Relaxed structures from a DFT study of P on Si's site in SiC (P63mc); 4H polytype

They can include metastable forms, forms that only their symmetry keeps from distorting, and reference structures, such as a clean host or a free molecule. Many lattices were held, and may come from another functional. Learned potentials proposed many of the starting structures, and made any amorphous part.

A supercell with the defect (48 C, 1 P and 47 Si atoms, charge +1), relaxed in r2SCAN:
96
Lattice="9.2337 5.3311 0 -9.2337 5.3311 0 0 5.3311 10.0772" pbc="T T T"
Si 0 0 -0.001
Si -1.54 2.665 -0.001
Si 0 5.331 -0.001
Si 1.54 7.997 -0.001
C -1.542 2.664 1.896
C 1.541 2.666 1.891
C -6.151 5.328 1.894
C -3.082 5.328 1.894
C 0 5.33 1.891
C 3.079 5.332 1.894
C 6.155 5.332 1.894
C -4.617 7.996 1.888
C -1.541 7.996 1.89
C 1.542 7.995 1.896
C 4.617 7.995 1.881
C 0.001 10.661 1.891
Si 0.001 1.776 2.518
Si -4.616 4.431 2.504
Si -1.536 4.443 2.519
Si 1.54 4.443 2.518
Si 4.618 4.439 2.519
Si -6.154 7.106 2.517
Si -3.078 7.106 2.517
Si 0.001 7.107 2.517
Si 3.087 7.111 2.504
Si 6.149 7.111 2.504
Si -1.538 9.774 2.518
Si 1.538 9.774 2.519
C -1.534 4.444 4.415
C 1.549 4.451 4.414
C -6.151 7.095 4.413
C -3.081 7.094 4.413
C 0.013 7.11 4.414
C 3.131 7.137 4.435
C 6.104 7.137 4.435
C 4.618 9.711 4.434
C -4.616 9.767 4.414
C -1.546 9.782 4.414
C 1.536 9.775 4.415
C -0.011 12.44 4.414
Si -3.062 5.327 5.049
Si 0.006 5.335 5.043
Si 3.089 5.319 5.049
Si -7.694 7.997 5.04
Si -4.616 7.989 5.042
Si -1.539 7.997 5.04
Si 1.534 8.012 5.049
P 4.617 7.997 5.041
Si 7.701 8.012 5.049
Si -3.088 10.65 5.049
Si -0.005 10.666 5.043
Si 3.062 10.659 5.049
C 0 5.332 6.928
C -4.617 7.996 6.927
C -1.54 7.997 6.926
C 1.537 7.997 6.928
C 4.616 7.997 6.865
C -6.157 10.662 6.927
C -3.078 10.662 6.927
C -0.002 10.663 6.928
C 3.077 10.664 6.927
C 6.155 10.664 6.927
C -1.538 13.328 6.928
C 1.538 13.328 6.926
Si -1.537 6.223 7.561
Si 1.536 6.22 7.562
Si -6.158 8.883 7.559
Si -3.078 8.883 7.559
Si -0.005 8.888 7.562
Si 3.062 8.896 7.553
Si 6.169 8.895 7.552
Si -4.618 11.535 7.551
Si -1.539 11.551 7.562
Si 1.534 11.555 7.561
Si 4.615 11.554 7.559
Si 0.003 14.219 7.562
C 3.083 8.885 9.444
C 6.149 8.884 9.444
C -4.618 11.56 9.443
C -1.54 6.221 9.454
C 1.539 6.221 9.455
C -6.157 8.888 9.452
C -3.078 8.888 9.452
C -0.001 8.886 9.456
C -1.54 11.552 9.455
C 1.539 11.552 9.454
C 4.616 11.553 9.451
C -0.001 14.217 9.456
Si -4.617 7.998 10.064
Si 1.539 7.996 10.074
Si 4.617 7.998 10.075
Si -6.156 10.663 10.072
Si -3.078 10.663 10.072
Si 3.079 10.665 10.073
Si 6.155 10.665 10.072
Si -1.539 13.327 10.074

A supercell with the defect (48 C, 1 P and 47 Si atoms, charge +1), relaxed in HSE06:
96
Lattice="9.2337 5.3311 0 -9.2337 5.3311 0 0 5.3311 10.0772" pbc="T T T"
Si 1.54 7.997 -0.001
C -1.543 2.664 1.897
C 1.541 2.665 1.891
C -6.152 5.328 1.894
C -3.082 5.328 1.894
C -0.001 5.33 1.891
C 3.079 5.332 1.894
C 6.155 5.332 1.894
C -4.617 7.996 1.889
C -1.541 7.996 1.89
C 1.542 7.995 1.897
C 4.617 7.995 1.882
C 0 10.661 1.891
Si 0.001 1.776 2.517
Si -4.616 4.431 2.505
Si -1.537 4.443 2.519
Si 1.539 4.443 2.518
Si 4.618 4.439 2.519
Si -6.154 7.106 2.517
Si -3.078 7.106 2.517
Si 0.001 7.107 2.517
Si 3.086 7.111 2.505
Si 6.148 7.111 2.505
Si -1.538 9.774 2.518
Si 1.538 9.774 2.519
C -1.534 4.444 4.415
C 1.548 4.451 4.414
C -6.15 7.095 4.413
C -3.081 7.094 4.413
C 0.013 7.109 4.413
C 3.133 7.138 4.435
C 6.103 7.137 4.436
C 4.618 9.709 4.436
C -4.616 9.767 4.415
C -1.546 9.782 4.414
C 1.536 9.775 4.415
C -0.011 12.44 4.413
Si -3.062 5.327 5.049
Si 0.006 5.334 5.042
Si 3.089 5.319 5.049
Si -7.694 7.996 5.04
Si -4.616 7.99 5.042
Si -1.538 7.996 5.04
Si 1.535 8.012 5.048
P 4.617 7.996 5.04
Si 7.7 8.011 5.049
Si -3.088 10.65 5.049
Si -0.005 10.665 5.042
Si 3.063 10.658 5.049
C 0 5.332 6.928
C -4.617 7.996 6.927
C -1.539 7.997 6.926
C 1.537 7.997 6.928
C 4.616 7.997 6.863
C -6.157 10.662 6.928
C -3.078 10.662 6.928
C -0.001 10.663 6.928
C 3.077 10.664 6.928
C 6.155 10.664 6.928
C -1.538 13.328 6.929
C 1.538 13.328 6.926
Si -1.537 6.223 7.561
Si 1.536 6.22 7.562
Si -6.158 8.883 7.559
Si -3.078 8.883 7.559
Si -0.005 8.888 7.561
Si 3.062 8.895 7.552
Si 6.169 8.895 7.552
Si -4.618 11.536 7.551
Si -1.538 11.551 7.562
Si 1.534 11.555 7.561
Si 4.616 11.554 7.559
Si 0.003 14.219 7.561
C 3.083 8.885 9.444
C 6.149 8.884 9.444
C -4.618 11.56 9.443
C -1.54 6.221 9.454
C 1.539 6.221 9.455
C -6.157 8.888 9.452
C -3.078 8.888 9.452
C -0.001 8.886 9.456
C -1.54 11.552 9.455
C 1.539 11.552 9.455
C 4.616 11.553 9.452
C -0.001 14.217 9.456
Si 0 5.331 10.076
Si -4.617 7.999 10.064
Si -1.54 7.997 10.076
Si 1.539 7.996 10.074
Si 4.617 7.998 10.076
Si -6.156 10.664 10.072
Si -3.078 10.664 10.072
Si 0 10.662 10.076
Si 3.079 10.665 10.072
Si 6.155 10.665 10.072
Si -1.539 13.327 10.074

A supercell with the defect (48 C, 1 P and 47 Si atoms, charge +1), relaxed in PBEsol:
96
Lattice="9.2337 5.3311 0 -9.2337 5.3311 0 0 5.3311 10.0772" pbc="T T T"
Si -1.54 2.665 -0.001
Si 4.617 2.667 -0.001
Si 1.54 7.997 -0.001
C -1.542 2.664 1.897
C 1.541 2.665 1.891
C -6.151 5.328 1.894
C -3.083 5.328 1.894
C -0.001 5.33 1.891
C 3.079 5.332 1.894
C 6.155 5.332 1.894
C -4.617 7.996 1.889
C -1.541 7.996 1.89
C 1.542 7.995 1.897
C 4.617 7.995 1.882
C 0.001 10.661 1.891
Si 0.001 1.775 2.517
Si -4.616 4.431 2.506
Si -1.537 4.443 2.518
Si 1.539 4.443 2.518
Si 4.618 4.439 2.519
Si -6.154 7.107 2.517
Si -3.078 7.106 2.517
Si 0.001 7.107 2.517
Si 3.086 7.111 2.506
Si 6.149 7.11 2.505
Si -1.538 9.773 2.518
Si 1.538 9.774 2.519
C -1.534 4.444 4.414
C 1.548 4.451 4.413
C -6.15 7.095 4.413
C -3.081 7.094 4.412
C 0.013 7.109 4.413
C 3.133 7.138 4.435
C 6.103 7.138 4.436
C 4.618 9.709 4.435
C -4.615 9.768 4.414
C -1.545 9.782 4.413
C 1.536 9.775 4.414
C -0.011 12.44 4.413
Si -3.063 5.327 5.048
Si 0.006 5.334 5.043
Si 3.089 5.32 5.049
Si -7.694 7.997 5.04
Si -4.616 7.99 5.042
Si -1.538 7.997 5.04
Si 1.535 8.012 5.048
P 4.617 7.997 5.04
Si 7.7 8.011 5.048
Si -3.087 10.651 5.049
Si -0.004 10.665 5.042
Si 3.064 10.658 5.049
C 0 5.332 6.928
C -4.617 7.997 6.927
C -1.539 7.997 6.926
C 1.537 7.996 6.929
C 4.616 7.997 6.862
C -6.158 10.662 6.928
C -3.077 10.662 6.928
C -0.001 10.663 6.928
C 3.077 10.664 6.928
C 6.155 10.664 6.928
C -1.539 13.328 6.929
C 1.538 13.328 6.926
Si -1.537 6.223 7.56
Si 1.535 6.22 7.562
Si -6.158 8.883 7.559
Si -3.078 8.883 7.559
Si -0.005 8.888 7.561
Si 3.063 8.895 7.553
Si 6.168 8.895 7.552
Si -4.618 11.537 7.551
Si -1.538 11.551 7.562
Si 1.534 11.555 7.561
Si 4.616 11.555 7.559
Si 0.002 14.219 7.562
C 3.084 8.885 9.444
C 6.149 8.884 9.444
C -4.618 11.56 9.443
C -1.54 6.221 9.454
C 1.539 6.221 9.455
C -6.157 8.888 9.452
C -3.078 8.888 9.452
C -0.001 8.886 9.456
C -1.54 11.552 9.455
C 1.539 11.552 9.455
C 4.616 11.553 9.452
C -0.001 14.217 9.456
Si 0 5.331 10.076
Si -4.617 7.999 10.064
Si 1.54 7.996 10.074
Si -6.155 10.664 10.072
Si -3.078 10.664 10.072
Si 0 10.662 10.076
Si 3.079 10.665 10.073
Si 6.155 10.665 10.072
Si -1.539 13.327 10.074

A supercell with the defect (48 C, 1 P and 47 Si atoms, charge +1), relaxed in RPBE:
96
Lattice="9.2337 5.3311 0 -9.2337 5.3311 0 0 5.3311 10.0772" pbc="T T T"
Si 4.617 2.667 -0.001
Si 1.54 7.997 -0.001
C -1.542 2.664 1.897
C 1.541 2.665 1.891
C -6.152 5.328 1.894
C -3.082 5.328 1.894
C -0.001 5.33 1.891
C 3.079 5.332 1.894
C 6.155 5.331 1.894
C -4.617 7.996 1.889
C -1.541 7.996 1.89
C 1.542 7.995 1.897
C 4.617 7.995 1.882
C 0.001 10.661 1.891
Si 0.001 1.775 2.517
Si -4.616 4.432 2.505
Si -1.537 4.443 2.518
Si 1.539 4.442 2.518
Si 4.618 4.439 2.519
Si -6.154 7.107 2.518
Si -3.078 7.106 2.517
Si 0.001 7.106 2.517
Si 3.086 7.111 2.505
Si 6.149 7.11 2.505
Si -1.538 9.773 2.518
Si 1.538 9.774 2.519
C -1.534 4.444 4.414
C 1.548 4.451 4.413
C -6.151 7.095 4.413
C -3.081 7.095 4.412
C 0.013 7.109 4.413
C 3.13 7.137 4.434
C 6.106 7.136 4.434
C 4.618 9.712 4.434
C -4.616 9.768 4.414
C -1.545 9.782 4.413
C 1.536 9.775 4.414
C -0.01 12.44 4.413
Si -3.062 5.328 5.048
Si 0.006 5.334 5.042
Si 3.089 5.32 5.048
Si -7.694 7.997 5.039
Si -4.616 7.99 5.042
Si -1.538 7.997 5.04
Si 1.534 8.011 5.048
P 4.617 7.997 5.04
Si 7.701 8.011 5.048
Si -3.087 10.65 5.048
Si -0.004 10.665 5.042
Si 3.063 10.659 5.048
C 0 5.332 6.928
C -4.617 7.997 6.927
C -1.539 7.997 6.926
C 1.537 7.996 6.929
C 4.616 7.997 6.866
C -6.158 10.662 6.928
C -3.077 10.662 6.928
C -0.001 10.663 6.928
C 3.077 10.664 6.928
C 6.155 10.664 6.928
C -1.538 13.328 6.929
C 1.538 13.328 6.926
Si -1.537 6.223 7.561
Si 1.535 6.22 7.562
Si -6.158 8.883 7.559
Si -3.078 8.883 7.559
Si -0.005 8.888 7.561
Si 3.062 8.895 7.554
Si 6.169 8.895 7.553
Si -4.618 11.536 7.552
Si -1.538 11.551 7.562
Si 1.534 11.555 7.561
Si 4.616 11.555 7.56
Si 0.003 14.219 7.562
C 3.083 8.885 9.444
C 6.149 8.884 9.444
C -4.618 11.56 9.443
C -1.54 6.221 9.454
C 1.539 6.221 9.455
C -6.157 8.888 9.452
C -3.078 8.888 9.452
C -0.001 8.886 9.456
C -1.54 11.552 9.455
C 1.539 11.552 9.454
C 4.616 11.553 9.452
C -0.001 14.217 9.456
Si 0 5.331 10.076
Si -4.617 7.999 10.064
Si -1.54 7.997 10.076
Si 1.539 7.996 10.074
Si -6.156 10.664 10.072
Si -3.078 10.664 10.072
Si 0 10.662 10.076
Si 3.079 10.665 10.073
Si 6.155 10.665 10.072
Si -1.539 13.327 10.074
